Relaxed structures: SrGaN

Films of SrGaN with (100) faces were cut to different thicknesses. Each has the bulk's composition, and bare surfaces. Indices refer to the conventional cell of the ordered crystal (P4/nmm). The in-plane lattice was held at the bulk's, and all atoms relaxed.

The (100) surface of SrGaN (P4/nmm), 3.8 Å film, relaxed in r2SCAN (VASP):
6
Lattice="3.8086 0 0 0 7.7564 0 0 0 14.8844" pbc="T T F"
Sr 1.904 0.992 6.331
Ga 1.904 4.627 6.77
N 1.904 6.4 7.15
N 0 1.356 7.734
Ga 0 3.129 8.114
Sr 0 6.765 8.553

The (100) surface of SrGaN (P4/nmm), 3.8 Å film, relaxed in PBEsol (VASP):
6
Lattice="3.7689 0 0 0 7.7003 0 0 0 14.8844" pbc="T T F"
Sr 1.884 0.963 6.316
Ga 1.884 4.591 6.818
N 1.884 6.369 7.178
N 0 1.331 7.706
Ga 0 3.109 8.067
Sr 0 6.737 8.569

The (100) surface of SrGaN (P4/nmm), 5.7 Å film, relaxed in r2SCAN (VASP):
9
Lattice="3.8086 0 0 0 7.7564 0 0 0 16.7689" pbc="T T F"
Ga 1.904 4.651 6.266
Sr 1.904 1.08 6.554
N 1.904 6.405 6.651
N 0 1.372 8.384
Ga 0 3.259 8.384
Sr 0 6.441 8.384
N 1.904 6.405 10.118
Sr 1.904 1.08 10.215
Ga 1.904 4.651 10.503

The (100) surface of SrGaN (P4/nmm), 5.7 Å film, relaxed in PBEsol (VASP):
9
Lattice="3.7689 0 0 0 7.7003 0 0 0 16.7689" pbc="T T F"
Ga 1.884 4.579 6.389
Sr 1.884 1.082 6.573
N 1.884 6.354 6.674
N 0 1.36 8.384
Ga 0 3.263 8.384
Sr 0 6.433 8.384
N 1.884 6.354 10.095
Sr 1.884 1.082 10.196
Ga 1.884 4.579 10.38

The (100) surface of SrGaN (P4/nmm), 7.5 Å film, relaxed in r2SCAN (VASP):
12
Lattice="3.8086 0 0 0 7.7564 0 0 0 18.6533" pbc="T T F"
Sr 1.904 0.784 6.37
Ga 1.904 4.445 6.635
N 1.904 6.218 6.922
Ga 0 3.077 7.852
N 0 1.226 7.958
Sr 0 6.381 8.563
Sr 1.904 1.375 10.091
N 1.904 6.531 10.695
Ga 1.904 4.679 10.802
N 0 1.539 11.732
Ga 0 3.311 12.018
Sr 0 6.973 12.283

The (100) surface of SrGaN (P4/nmm), 7.5 Å film, relaxed in PBEsol (VASP):
12
Lattice="3.7689 0 0 0 7.7003 0 0 0 18.6533" pbc="T T F"
Sr 1.884 0.926 6.441
Ga 1.884 4.496 6.717
N 1.884 6.279 6.913
N 0 1.294 8.037
Ga 0 3.158 8.052
Sr 0 6.424 8.544
Sr 1.884 1.276 10.11
Ga 1.884 4.542 10.602
N 1.884 6.406 10.616
N 0 1.421 11.741
Ga 0 3.204 11.937
Sr 0 6.774 12.212

The (100) surface of SrGaN (P4/nmm), 9.4 Å film, relaxed in r2SCAN (VASP):
15
Lattice="3.8086 0 0 0 7.7564 0 0 0 20.5378" pbc="T T F"
Sr 1.904 1.107 6.531
Ga 1.904 4.629 6.455
N 1.904 6.407 6.698
N 0 1.384 8.242
Ga 0 3.256 8.32
Sr 0 6.509 8.386
Sr 1.904 1.203 10.269
Ga 1.904 4.491 10.269
N 1.904 6.335 10.269
Ga 0 3.256 12.218
Sr 0 6.509 12.151
N 0 1.384 12.295
N 1.904 6.407 13.839
Sr 1.904 1.107 14.007
Ga 1.904 4.629 14.082

The (100) surface of SrGaN (P4/nmm), 9.4 Å film, relaxed in PBEsol (VASP):
15
Lattice="3.7689 0 0 0 7.7003 0 0 0 20.5378" pbc="T T F"
Sr 1.884 1.093 6.569
Ga 1.884 4.571 6.587
N 1.884 6.358 6.741
N 0 1.362 8.257
Ga 0 3.239 8.328
Sr 0 6.479 8.421
Sr 1.884 1.218 10.269
Ga 1.884 4.461 10.269
N 1.884 6.306 10.269
Sr 0 6.479 12.117
Ga 0 3.239 12.21
N 0 1.362 12.281
N 1.884 6.358 13.797
Sr 1.884 1.093 13.969
Ga 1.884 4.571 13.951
